Relaxed crystal structures

CaAg2Se2 (P-3m1), relaxed in r2SCAN+rVV10:
{"group": "P-3m1", "cell": {"a": 4.306, "c": 7.078}, "sites": [["Ag", "2d", "1/3", "2/3", 0.3883], ["Ca", "1a", 0, 0, 0], ["Se", "2d", "1/3", "2/3", 0.7749]]}
